Relaxed structures from a DFT study of Ti(OiPr)4 adsorbed on fluorinated monoclinic HfO2(-111), with 18.3 F per nm²

They can include metastable forms and reference structures, such as a clean host or a free molecule. Learned potentials proposed many of the starting structures, and made any amorphous part.

A slab (C12F64H28Hf48O68Ti), relaxed in r2SCAN+rVV10 with the first 64 atoms held:
221
Lattice="14.5298 0 0 -5.9445 12.018 0 0 0 35" pbc="T T F"
F -1.193 2.965 5
F 6.072 2.965 5
F -4.166 8.973 5
F 3.099 8.973 5
F 3.306 3.87 5.549
F 10.571 3.87 5.549
F 0.333 9.879 5.549
F 7.598 9.879 5.549
F 3.606 1.251 5.791
F 10.871 1.251 5.791
F 0.634 7.26 5.791
F 7.899 7.26 5.791
F 1.151 2.076 5.911
F 8.416 2.076 5.911
F -1.821 8.085 5.911
F 5.444 8.085 5.911
F -1.572 5.161 6.112
F 5.693 5.161 6.112
F -4.544 11.17 6.112
F 2.72 11.17 6.112
F 6.297 0.886 6.436
F 13.562 0.886 6.436
F 3.325 6.895 6.436
F 10.59 6.895 6.436
Hf -0.666 3.264 6.786
Hf 6.599 3.264 6.786
O 0.998 4.401 6.83
O 8.263 4.401 6.83
Hf -3.638 9.273 6.786
Hf 3.627 9.273 6.786
O -1.975 10.41 6.83
O 5.29 10.41 6.83
Hf 2.583 2.976 7.045
Hf 9.848 2.976 7.045
Hf -0.39 8.985 7.045
Hf 6.875 8.985 7.045
Hf 4.534 0.224 7.232
Hf 11.798 0.224 7.232
Hf 1.561 6.233 7.232
Hf 8.826 6.233 7.232
F 4.669 2.536 7.5
F 11.934 2.536 7.5
F 1.697 8.545 7.5
F 8.962 8.545 7.5
Hf 0.594 0.057 7.713
Hf 7.859 0.057 7.713
Hf -2.378 6.066 7.713
Hf 4.886 6.066 7.713
F 2.597 0.855 7.872
F 9.862 0.855 7.872
O 3.184 4.897 7.941
O 10.449 4.897 7.941
F -0.375 6.864 7.872
F 6.89 6.864 7.872
O 0.212 10.906 7.941
O 7.477 10.906 7.941
O 0.46 2.122 8.205
O 7.725 2.122 8.205
O -2.512 8.131 8.205
O 4.753 8.131 8.205
O -1.278 4.492 8.454
O 5.987 4.492 8.454
O -4.251 10.501 8.454
O 3.014 10.501 8.454
O 4.783 0.595 9.178
O 12.053 0.597 9.157
O 1.782 6.603 9.199
O 9.082 6.62 9.163
O 2.835 2.844 9.508
O 10.095 2.861 9.459
O -0.153 8.798 9.509
O 7.131 8.861 9.473
O 0.322 0.116 9.806
O 7.58 0.114 9.781
O -2.648 6.124 9.814
O 4.598 6.118 9.82
Hf 2.772 4.948 10.124
Hf 10.002 4.937 10.099
Hf -0.182 10.905 10.092
Hf 7.063 10.938 10.085
O 8.104 4.253 10.152
O -2.104 10.222 10.193
O 5.163 10.262 10.248
Hf 0.937 2.135 10.282
Hf 8.182 2.141 10.317
O 0.874 4.239 10.282
Hf -2.036 8.137 10.296
Hf 5.213 8.168 10.275
O -1.064 2.595 10.546
Hf -1.113 4.69 10.485
Hf 6.143 4.688 10.495
Hf -4.076 10.691 10.475
Hf 3.147 10.7 10.541
O 6.207 2.566 10.615
O -4.031 8.584 10.575
O 3.235 8.59 10.56
Hf 4.307 1.858 10.736
Hf 11.554 1.909 10.666
Hf 8.593 7.905 10.707
Hf 1.339 7.913 10.811
O 9.747 0.74 10.941
O 2.476 0.692 10.975
O 6.751 6.725 10.957
O -0.52 6.681 11.089
O 1.282 9.989 11.239
O 4.257 3.97 11.345
O 11.502 4.016 11.326
O 8.555 10.012 11.327
O 12.544 0.245 11.612
O 5.163 0.067 11.704
O 2.269 6.218 11.709
O 9.478 6.204 11.654
F 7.498 0.591 12.282
O 1.164 2.318 12.335
O 8.677 2.697 12.291
O 5.464 8.415 12.314
O -1.823 8.415 12.371
O -3.576 10.706 12.539
O -0.754 4.59 12.614
O 6.605 4.747 12.585
O 3.738 10.852 12.658
O 11.215 1.951 12.822
F 0.203 0.034 12.885
O 3.973 1.873 12.888
F 4.498 5.979 12.946
F -2.87 6.111 12.934
O 8.184 7.998 12.869
Hf 9.466 0.844 13.028
Hf 6.479 6.809 13.044
O 0.848 7.896 13.049
Hf 2.277 0.727 13.076
Hf -0.829 6.701 13.166
F 6.724 10.375 13.263
F 2.517 4.215 13.351
Hf 5.791 0.541 13.565
Hf 12.748 0.611 13.55
Hf 11.895 3.859 13.555
F 9.857 4.522 13.588
Hf 9.757 6.735 13.625
Hf 4.61 3.805 13.681
Hf 2.574 6.553 13.694
O 3.204 8.392 13.656
Hf 8.809 9.96 13.674
F -0.347 10.217 13.696
O 6.241 2.435 13.77
Hf 0.575 3.503 13.948
O -4.117 8.591 13.9
Hf -2.439 9.628 13.903
O -1.114 2.429 13.978
Hf 7.849 3.68 13.956
Hf 4.798 9.59 13.963
F 0.759 5.666 14.238
F 7.975 5.978 14.345
F 1.56 11.503 14.269
F -2.055 11.788 14.288
F 10.959 0.072 14.431
Hf 1.488 9.378 14.5
F 8.72 1.781 14.632
F 1.571 1.73 14.68
F 5.662 7.652 14.672
F -1.389 7.893 14.726
F -4.325 11.052 14.75
F -1.602 5.215 14.756
F 5.997 4.631 14.923
F 7.776 11.633 14.988
F 3.567 5.503 15.066
F 3.931 2.925 15.24
F 11.228 3.158 15.206
F 8.235 9.042 15.24
F 3.192 10.096 15.344
F 10.447 6.281 15.362
F 1.712 7.579 15.444
F 5.667 9.947 15.627
O 5.655 0.515 15.835
F 0.671 3.727 15.842
F 8.329 3.904 15.795
H 6.942 2.104 15.938
O -2.301 9.876 16.041
F 0.504 9.749 16.115
H -3.401 8.134 16.154
H 8.263 0.037 16.458
H 0.553 0.525 16.602
C 6.562 1.375 16.638
C -2.94 8.809 16.871
Ti -1.535 11.459 16.855
H 2.27 2.331 17.025
H -1.088 7.701 17.047
H -4.736 9.989 17.118
O 3.075 0.489 17.229
C 7.723 0.599 17.214
H 4.937 2.658 17.254
C 0.739 0.932 17.591
H 8.419 1.316 17.654
C 2.146 1.48 17.699
C 5.791 2.143 17.69
C -1.917 8.035 17.666
C -4.024 9.431 17.722
H 0.029 1.741 17.768
H 1.449 11.927 17.988
H 6.464 2.891 18.113
H -2.411 7.153 18.078
H 9.965 8.631 18.231
H 0.57 0.147 18.331
O -0.804 10.991 18.377
H 5.456 1.494 18.502
H -1.524 8.632 18.487
H -3.6 10.093 18.482
C 2.483 1.883 19.121
H 1.523 10.027 19.09
H 3.5 2.26 19.211
H 1.799 2.675 19.43
H 0.312 8.874 19.655
C -0.338 10.933 19.721
H 2.349 1.038 19.799
C 0.735 9.864 19.824
H 0.105 11.915 19.936
H -1.95 9.716 20.482
H -2.266 11.46 20.54
C -1.502 10.694 20.664
H 1.177 9.886 20.822
H -1.149 10.721 21.697

A slab (C12F64H28Hf48O68Ti), relaxed in r2SCAN+rVV10 with the first 64 atoms held:
221
Lattice="14.5298 0 0 -5.9445 12.018 0 0 0 35" pbc="T T F"
F -1.193 2.965 5
F 6.072 2.965 5
F -4.166 8.973 5
F 3.099 8.973 5
F 3.306 3.87 5.549
F 10.571 3.87 5.549
F 0.333 9.879 5.549
F 7.598 9.879 5.549
F 3.606 1.251 5.791
F 10.871 1.251 5.791
F 0.634 7.26 5.791
F 7.899 7.26 5.791
F 1.151 2.076 5.911
F 8.416 2.076 5.911
F -1.821 8.085 5.911
F 5.444 8.085 5.911
F -1.572 5.161 6.112
F 5.693 5.161 6.112
F -4.544 11.17 6.112
F 2.72 11.17 6.112
F 6.297 0.886 6.436
F 13.562 0.886 6.436
F 3.325 6.895 6.436
F 10.59 6.895 6.436
Hf -0.666 3.264 6.786
Hf 6.599 3.264 6.786
O 0.998 4.401 6.83
O 8.263 4.401 6.83
Hf -3.638 9.273 6.786
Hf 3.627 9.273 6.786
O -1.975 10.41 6.83
O 5.29 10.41 6.83
Hf 2.583 2.976 7.045
Hf 9.848 2.976 7.045
Hf -0.39 8.985 7.045
Hf 6.875 8.985 7.045
Hf 4.534 0.224 7.232
Hf 11.798 0.224 7.232
Hf 1.561 6.233 7.232
Hf 8.826 6.233 7.232
F 4.669 2.536 7.5
F 11.934 2.536 7.5
F 1.697 8.545 7.5
F 8.962 8.545 7.5
Hf 0.594 0.057 7.713
Hf 7.859 0.057 7.713
Hf -2.378 6.066 7.713
Hf 4.886 6.066 7.713
F 2.597 0.855 7.872
F 9.862 0.855 7.872
O 3.184 4.897 7.941
O 10.449 4.897 7.941
F -0.375 6.864 7.872
F 6.89 6.864 7.872
O 0.212 10.906 7.941
O 7.477 10.906 7.941
O 0.46 2.122 8.205
O 7.725 2.122 8.205
O -2.512 8.131 8.205
O 4.753 8.131 8.205
O -1.278 4.492 8.454
O 5.987 4.492 8.454
O -4.251 10.501 8.454
O 3.014 10.501 8.454
O 4.755 0.595 9.2
O 12.055 0.611 9.163
O 1.811 6.604 9.179
O 9.081 6.605 9.158
O 2.819 2.789 9.51
O 10.104 2.851 9.473
O -0.137 8.853 9.508
O 7.123 8.87 9.46
O 0.324 0.115 9.815
O 7.571 0.109 9.82
O -2.65 6.125 9.806
O 4.608 6.123 9.781
Hf 2.79 4.896 10.093
Hf 10.035 4.929 10.086
Hf 7.031 10.946 10.099
Hf -0.2 10.958 10.124
O 0.869 4.213 10.193
O 8.135 4.253 10.248
O 5.132 10.262 10.152
Hf 0.936 2.128 10.296
Hf 8.186 2.159 10.275
Hf -2.035 8.145 10.282
Hf 5.21 8.15 10.317
O -2.098 10.248 10.282
Hf -1.104 4.682 10.475
Hf 6.12 4.691 10.541
O -4.037 8.605 10.546
Hf -4.085 10.7 10.485
Hf 3.171 10.697 10.495
O -1.059 2.575 10.575
O 6.207 2.581 10.561
O 3.235 8.575 10.615
Hf 11.565 1.896 10.707
Hf 1.335 7.867 10.736
Hf 8.582 7.918 10.666
Hf 4.312 1.905 10.812
O 6.775 6.749 10.941
O 9.724 0.715 10.957
O -0.496 6.701 10.975
O 2.451 0.673 11.091
O 4.254 3.981 11.239
O 11.527 4.003 11.328
O 1.285 9.979 11.345
O 8.53 10.025 11.326
O 9.573 6.254 11.612
O 5.241 0.209 11.71
O 12.45 0.195 11.655
O 2.191 6.075 11.706
O 8.436 2.406 12.315
F 4.526 6.598 12.285
O -1.807 8.327 12.335
O 5.704 8.705 12.292
O 1.15 2.408 12.372
O -0.603 4.698 12.54
O -3.727 10.599 12.614
O 3.632 10.755 12.586
O 6.711 4.843 12.658
O 8.243 7.96 12.822
F 0.102 0.102 12.934
O 11.156 1.989 12.87
F -2.768 6.042 12.886
O 1.001 7.883 12.888
F 1.525 11.988 12.947
Hf 9.451 0.8 13.045
Hf 6.495 6.852 13.028
O 3.82 1.888 13.052
Hf -0.695 6.737 13.075
Hf 2.143 0.694 13.167
F 9.697 4.366 13.264
F -0.455 10.224 13.351
Hf 12.729 0.726 13.625
Hf 2.819 6.548 13.568
Hf 9.776 6.62 13.551
Hf 8.923 9.868 13.555
F 6.885 10.531 13.59
Hf 5.546 0.545 13.695
O 6.176 2.384 13.657
Hf 11.781 3.951 13.674
F 2.624 4.208 13.701
Hf 1.638 9.814 13.681
O 3.269 8.443 13.773
O -1.145 2.582 13.899
Hf 0.532 3.62 13.905
Hf -2.397 9.512 13.947
Hf 7.771 3.581 13.964
O -4.087 8.438 13.976
Hf 4.876 9.689 13.957
F -2.214 11.675 14.238
F 4.532 5.494 14.272
F 0.916 5.782 14.29
F 5.003 11.986 14.346
F 7.988 6.081 14.432
Hf 4.46 3.368 14.506
F 5.751 7.79 14.633
F 8.634 1.643 14.673
F 1.58 1.885 14.729
F -1.403 7.737 14.68
F -1.352 5.041 14.751
F -4.575 11.225 14.756
F 3.025 10.64 14.923
F 10.75 5.625 14.989
F 0.595 11.512 15.066
F 11.207 3.033 15.24
F 0.957 8.933 15.238
F 8.257 9.168 15.207
F 6.165 4.087 15.346
F 13.419 0.274 15.363
F 4.686 1.567 15.446
F 8.64 3.938 15.628
O 2.684 6.521 15.84
F -2.302 9.735 15.841
F 5.356 9.912 15.796
H 3.985 8.098 15.936
O 0.67 3.871 16.046
F 3.476 3.735 16.121
H -0.441 2.135 16.157
H 5.293 6.034 16.472
H -2.419 6.522 16.616
C 3.596 7.378 16.64
C 0.023 2.808 16.874
Ti 1.435 5.454 16.861
H 1.856 1.668 17.044
H -0.707 8.342 16.989
H -1.764 4.001 17.117
O 0.106 6.509 17.237
C 4.749 6.595 17.224
H 1.981 8.68 17.241
C -2.23 6.952 17.595
C 1.044 2.029 17.67
C -1.058 3.437 17.723
H 5.443 7.309 17.672
C -0.825 7.509 17.684
C 2.828 8.16 17.684
H -2.943 7.761 17.758
H 4.409 5.905 17.994
H 0.538 1.165 18.105
H 3.506 8.904 18.106
H 12.923 2.642 18.231
O 2.159 4.985 18.387
H -2.391 6.183 18.354
H 1.46 2.633 18.473
H -0.632 4.097 18.484
H 2.483 7.519 18.498
C -0.485 7.954 19.093
H 4.482 4.072 19.201
H 0.53 8.34 19.167
H -1.173 8.751 19.38
H 3.264 2.899 19.712
C 2.578 4.947 19.749
H -0.612 7.129 19.797
C 3.664 3.896 19.899
H 2.998 5.937 19.971
H 0.969 3.703 20.471
H 0.61 5.439 20.488
C 1.387 4.694 20.653
H 4.061 3.924 20.915
H 1.7 4.746 21.697

A slab (C12F64H28Hf48O68Ti), relaxed in r2SCAN+rVV10 with the first 64 atoms held:
221
Lattice="14.5298 0 0 -5.9445 12.018 0 0 0 35" pbc="T T F"
F -1.193 2.965 5
F 6.072 2.965 5
F -4.166 8.973 5
F 3.099 8.973 5
F 3.306 3.87 5.549
F 10.571 3.87 5.549
F 0.333 9.879 5.549
F 7.598 9.879 5.549
F 3.606 1.251 5.791
F 10.871 1.251 5.791
F 0.634 7.26 5.791
F 7.899 7.26 5.791
F 1.151 2.076 5.911
F 8.416 2.076 5.911
F -1.821 8.085 5.911
F 5.444 8.085 5.911
F -1.572 5.161 6.112
F 5.693 5.161 6.112
F -4.544 11.17 6.112
F 2.72 11.17 6.112
F 6.297 0.886 6.436
F 13.562 0.886 6.436
F 3.325 6.895 6.436
F 10.59 6.895 6.436
Hf -0.666 3.264 6.786
Hf 6.599 3.264 6.786
O 0.998 4.401 6.83
O 8.263 4.401 6.83
Hf -3.638 9.273 6.786
Hf 3.627 9.273 6.786
O -1.975 10.41 6.83
O 5.29 10.41 6.83
Hf 2.583 2.976 7.045
Hf 9.848 2.976 7.045
Hf -0.39 8.985 7.045
Hf 6.875 8.985 7.045
Hf 4.534 0.224 7.232
Hf 11.798 0.224 7.232
Hf 1.561 6.233 7.232
Hf 8.826 6.233 7.232
F 4.669 2.536 7.5
F 11.934 2.536 7.5
F 1.697 8.545 7.5
F 8.962 8.545 7.5
Hf 0.594 0.057 7.713
Hf 7.859 0.057 7.713
Hf -2.378 6.066 7.713
Hf 4.886 6.066 7.713
F 2.597 0.855 7.872
F 9.862 0.855 7.872
O 3.184 4.897 7.941
O 10.449 4.897 7.941
F -0.375 6.864 7.872
F 6.89 6.864 7.872
O 0.212 10.906 7.941
O 7.477 10.906 7.941
O 0.46 2.122 8.205
O 7.725 2.122 8.205
O -2.512 8.131 8.205
O 4.753 8.131 8.205
O -1.278 4.492 8.454
O 5.987 4.492 8.454
O -4.251 10.501 8.454
O 3.014 10.501 8.454
O 4.747 0.593 9.208
O 12.039 0.6 9.168
O 1.799 6.61 9.151
O 9.077 6.602 9.155
O 2.788 2.775 9.497
O 10.12 2.83 9.48
O -0.153 8.86 9.507
O 7.117 8.873 9.454
O 0.316 0.117 9.817
O 7.572 0.1 9.822
O -2.646 6.12 9.813
O 4.608 6.149 9.797
Hf 2.8 4.883 10.053
Hf 10.042 4.918 10.075
Hf 7.044 10.951 10.092
O 0.869 4.218 10.224
O 8.157 4.226 10.194
O 5.142 10.264 10.21
Hf -0.216 10.981 10.152
Hf 0.925 2.137 10.326
Hf 8.181 2.143 10.275
Hf -2.041 8.146 10.298
Hf 5.224 8.159 10.303
O -2.104 10.255 10.299
Hf -1.101 4.673 10.495
Hf 6.143 4.695 10.515
Hf -4.092 10.705 10.497
Hf 3.17 10.689 10.502
O -1.071 2.57 10.582
O 6.22 2.567 10.572
O -4.036 8.602 10.559
O 3.224 8.583 10.604
Hf 11.555 1.877 10.724
Hf 1.321 7.872 10.695
Hf 8.578 7.904 10.667
Hf 4.305 1.908 10.817
O 9.711 0.7 10.997
O -0.497 6.685 10.996
O 6.753 6.766 10.95
O 2.413 0.7 11.1
O 4.293 3.971 11.115
O 8.522 10.008 11.315
O 11.51 3.986 11.351
O 1.264 9.983 11.37
O 2.254 6.157 11.573
O 9.579 6.239 11.599
O 5.268 0.243 11.748
O 12.471 0.194 11.655
O 8.326 2.332 12.342
O 5.558 8.529 12.342
O -1.777 8.34 12.358
O 1.117 2.436 12.466
O 6.876 4.838 12.517
O -0.625 4.647 12.578
O -3.722 10.62 12.603
O 3.578 10.708 12.609
F 4.573 6.21 12.715
O 8.239 7.946 12.814
O 11.121 1.951 12.878
F -2.765 6.031 12.867
O 0.991 7.837 12.887
F 0.082 0.015 12.962
O 3.787 1.912 13.037
Hf 9.406 0.764 13.088
Hf -0.718 6.701 13.102
Hf 6.515 6.8 13.083
Hf 2.127 0.707 13.185
F 1.461 11.983 13.158
F 9.675 4.34 13.285
F 2.987 4.381 13.259
Hf 2.689 6.541 13.463
Hf 9.803 6.632 13.529
F -0.443 10.297 13.47
F 6.809 10.439 13.528
Hf 12.706 0.664 13.636
Hf 11.754 3.926 13.638
Hf 1.645 9.788 13.632
Hf 8.9 9.848 13.557
Hf 5.45 0.672 13.782
Hf 7.733 3.618 13.907
O 3.217 8.405 13.879
O -1.249 2.543 13.987
O 6.054 2.569 13.992
O -4.083 8.441 13.953
Hf -2.398 9.531 13.98
Hf 4.826 9.607 14.037
Hf 0.439 3.529 14.093
F 0.956 5.694 14.306
F -2.253 11.692 14.265
F 8.065 6.056 14.436
F 4.986 11.934 14.353
F 8.712 1.75 14.69
Hf 4.326 3.591 14.675
F 5.811 4.953 14.739
F -1.418 7.708 14.701
F 5.737 7.732 14.696
F 1.142 1.553 14.754
F -1.344 5.008 14.754
F -4.528 11.044 14.793
F 2.939 10.706 14.915
F 10.755 5.645 14.979
F 3.486 5.776 15.148
F 11.031 3.1 15.205
F 2.307 3.481 15.227
F 0.921 9.036 15.234
F 8.199 9.122 15.184
F 13.386 0.126 15.348
F 0.305 11.87 15.338
F 4.312 1.679 15.438
F 8.044 3.911 15.778
F -2.302 9.721 15.87
F 5.25 9.854 15.868
O 0.324 3.598 16.344
H 12.816 3.389 16.354
H 6.06 3.32 16.71
O 4.057 3.809 16.736
H 1.188 6.689 16.739
H 0.856 0.063 16.845
C -0.943 3.564 17.098
H -1.147 5.718 17.081
H 5.731 5.796 17.112
Ti 2.111 3.502 17.249
C 5.336 3.695 17.447
H 3.276 0.374 17.537
H 13.724 1.458 17.528
H 1.859 8.078 17.587
C 1.443 7.079 17.726
H -4.396 10.724 17.719
C -1.21 4.886 17.78
H 3.392 6.225 17.849
C -4.7 11.768 17.811
C 5.799 5.059 17.911
O 2.159 1.985 18.108
C -0.979 2.393 18.055
C 2.447 0.569 18.226
H 4.986 1.698 18.168
H -2.224 4.866 18.186
H 6.845 4.988 18.213
H 0.523 7.166 18.304
O 2.033 4.815 18.433
C 2.46 6.198 18.421
H 12.555 2.351 18.501
C 5.242 2.682 18.559
H -0.514 5.051 18.603
H -5.494 11.838 18.556
H 5.212 5.395 18.767
H -0.25 2.497 18.862
H 6.209 2.612 19.058
H 4.493 2.989 19.293
C 2.859 0.285 19.656
H -2.851 11.241 19.752
C 2.715 6.611 19.855
H 3.099 7.633 19.881
H 3.734 0.86 19.954
H 2.035 0.518 20.333
H 3.443 5.953 20.329
H 1.787 6.572 20.428

A slab (C12F64H28Hf48O68Ti), relaxed in r2SCAN+rVV10 with the first 64 atoms held:
221
Lattice="14.5298 0 0 -5.9445 12.018 0 0 0 35" pbc="T T F"
F -1.193 2.965 5
F 6.072 2.965 5
F -4.166 8.973 5
F 3.099 8.973 5
F 3.306 3.87 5.549
F 10.571 3.87 5.549
F 0.333 9.879 5.549
F 7.598 9.879 5.549
F 3.606 1.251 5.791
F 10.871 1.251 5.791
F 0.634 7.26 5.791
F 7.899 7.26 5.791
F 1.151 2.076 5.911
F 8.416 2.076 5.911
F -1.821 8.085 5.911
F 5.444 8.085 5.911
F -1.572 5.161 6.112
F 5.693 5.161 6.112
F -4.544 11.17 6.112
F 2.72 11.17 6.112
F 6.297 0.886 6.436
F 13.562 0.886 6.436
F 3.325 6.895 6.436
F 10.59 6.895 6.436
Hf -0.666 3.264 6.786
Hf 6.599 3.264 6.786
O 0.998 4.401 6.83
O 8.263 4.401 6.83
Hf -3.638 9.273 6.786
Hf 3.627 9.273 6.786
O -1.975 10.41 6.83
O 5.29 10.41 6.83
Hf 2.583 2.976 7.045
Hf 9.848 2.976 7.045
Hf -0.39 8.985 7.045
Hf 6.875 8.985 7.045
Hf 4.534 0.224 7.232
Hf 11.798 0.224 7.232
Hf 1.561 6.233 7.232
Hf 8.826 6.233 7.232
F 4.669 2.536 7.5
F 11.934 2.536 7.5
F 1.697 8.545 7.5
F 8.962 8.545 7.5
Hf 0.594 0.057 7.713
Hf 7.859 0.057 7.713
Hf -2.378 6.066 7.713
Hf 4.886 6.066 7.713
F 2.597 0.855 7.872
F 9.862 0.855 7.872
O 3.184 4.897 7.941
O 10.449 4.897 7.941
F -0.375 6.864 7.872
F 6.89 6.864 7.872
O 0.212 10.906 7.941
O 7.477 10.906 7.941
O 0.46 2.122 8.205
O 7.725 2.122 8.205
O -2.512 8.131 8.205
O 4.753 8.131 8.205
O -1.278 4.492 8.454
O 5.987 4.492 8.454
O -4.251 10.501 8.454
O 3.014 10.501 8.454
O 4.754 0.593 9.164
O 12.053 0.596 9.156
O 1.795 6.613 9.205
O 9.066 6.605 9.168
O 2.826 2.848 9.52
O 10.089 2.858 9.459
O -0.176 8.799 9.478
O 7.15 8.842 9.491
O 0.325 0.11 9.817
O 7.574 0.135 9.795
O -2.649 6.119 9.822
O 4.601 6.112 9.823
Hf 10.022 4.936 10.094
Hf -0.179 10.902 10.06
Hf 7.065 10.938 10.093
O 8.116 4.256 10.224
Hf 2.757 4.965 10.155
O 5.17 10.238 10.172
Hf 0.937 2.124 10.317
Hf 8.183 2.157 10.281
O 0.877 4.237 10.291
Hf -2.032 8.134 10.313
Hf 5.221 8.155 10.254
O -2.093 10.232 10.262
Hf -1.111 4.682 10.49
Hf 6.133 4.678 10.511
Hf -4.061 10.692 10.5
Hf 3.156 10.695 10.498
O -1.064 2.577 10.557
O 6.183 2.583 10.573
O -4.037 8.589 10.558
O 3.256 8.577 10.581
Hf 4.282 1.868 10.732
Hf 11.56 1.879 10.68
Hf 8.603 7.887 10.724
Hf 1.333 7.923 10.802
O 9.704 0.752 10.94
O 2.469 0.675 11.031
O -0.488 6.685 11.045
O 6.738 6.712 11.004
O 1.304 9.98 11.143
O 11.497 3.983 11.317
O 4.237 3.98 11.381
O 8.556 10.003 11.353
O 5.279 0.184 11.598
O 12.48 0.186 11.623
O 9.516 6.204 11.65
O 2.266 6.27 11.757
O 8.444 2.47 12.335
O 5.446 8.426 12.317
O 1.141 2.321 12.372
O -1.824 8.332 12.366
O 3.861 10.835 12.511
O -0.736 4.623 12.581
O 6.567 4.702 12.621
O -3.603 10.68 12.638
O 11.181 1.941 12.837
F 0.11 0.043 12.902
F 7.527 0.059 12.858
O 3.934 1.837 12.913
O 8.164 7.955 12.884
Hf 9.453 0.809 13.034
F -2.875 5.976 12.968
F 4.473 6.048 13.033
Hf -0.814 6.69 13.133
Hf 6.479 6.778 13.084
O 0.82 7.945 13.148
Hf 2.189 0.713 13.18
F -0.362 10.305 13.322
F 2.503 4.245 13.404
Hf 5.612 0.511 13.506
F 9.743 4.386 13.494
F 6.803 10.402 13.496
Hf 12.739 0.65 13.603
Hf 11.859 3.855 13.562
Hf 9.771 6.681 13.631
Hf 8.962 9.912 13.574
Hf 4.568 3.798 13.706
Hf 2.533 6.693 13.761
O -4.094 8.524 13.782
Hf 4.786 9.636 13.788
O 6.161 2.381 13.915
O -1.136 2.478 13.926
O 3.136 8.573 13.903
Hf 0.545 3.554 14.004
Hf 7.769 3.593 14.039
Hf -2.321 9.524 14.061
F 0.767 5.708 14.268
F 7.971 5.939 14.367
F -2.071 11.778 14.401
F 4.999 12.002 14.408
F 8.717 1.712 14.686
F 1.572 1.838 14.737
F -1.774 7.543 14.693
F 5.772 7.811 14.68
F -4.568 11.329 14.724
F -1.498 4.996 14.796
F 5.938 4.694 14.929
Hf 1.287 9.467 14.856
F 2.944 10.793 14.934
F 3.478 5.628 15.142
F 0.587 11.623 15.099
F 11.16 3.121 15.197
F 8.286 9.236 15.235
F 13.393 0.054 15.315
F 3.911 2.975 15.29
F 10.463 6.064 15.308
F -0.565 9.35 15.48
O 1.657 7.674 15.664
F -2.987 9.641 15.842
F 0.663 3.787 15.897
F 8.216 3.819 15.879
F 4.982 9.891 15.859
H 1.505 5.809 16.494
H 9.888 2.349 16.841
H -0.701 6.908 16.77
C 1.463 6.835 16.856
H -0.942 11.24 16.859
O 1.706 10.14 16.971
Ti 3.581 10.683 16.974
O 9.598 0.38 17.172
H 12.091 1.223 17.228
H 3.571 6.931 17.29
C 0.109 7.07 17.48
H 6.908 10.418 17.571
C 10.026 1.664 17.678
H 1.214 11.991 17.744
C 2.619 7.059 17.807
C -0.58 10.854 17.804
H 0.033 8.078 17.883
H 5.579 8.335 17.883
H -0.951 9.838 17.928
C 0.922 10.958 17.951
C 11.486 1.585 18.06
H 11.843 2.582 18.323
H -0.018 6.359 18.299
H 2.574 8.05 18.259
O 4.398 9.934 18.344
H 8.075 2.115 18.48
H 2.571 6.314 18.604
C 5.547 9.12 18.647
C 6.802 9.964 18.557
H -1.011 11.468 18.598
H 7.677 9.333 18.724
C 9.11 2.055 18.818
H 11.627 0.923 18.918
H 9.399 3.042 19.183
H 6.79 10.748 19.317
C 1.354 10.56 19.351
H 2.428 10.656 19.511
H 9.187 1.341 19.642
H 1.066 9.527 19.559
H 4.413 7.923 20.042
C 5.335 8.504 20.015
H 0.85 11.206 20.071
H 6.169 7.842 20.252
H 5.284 9.284 20.777
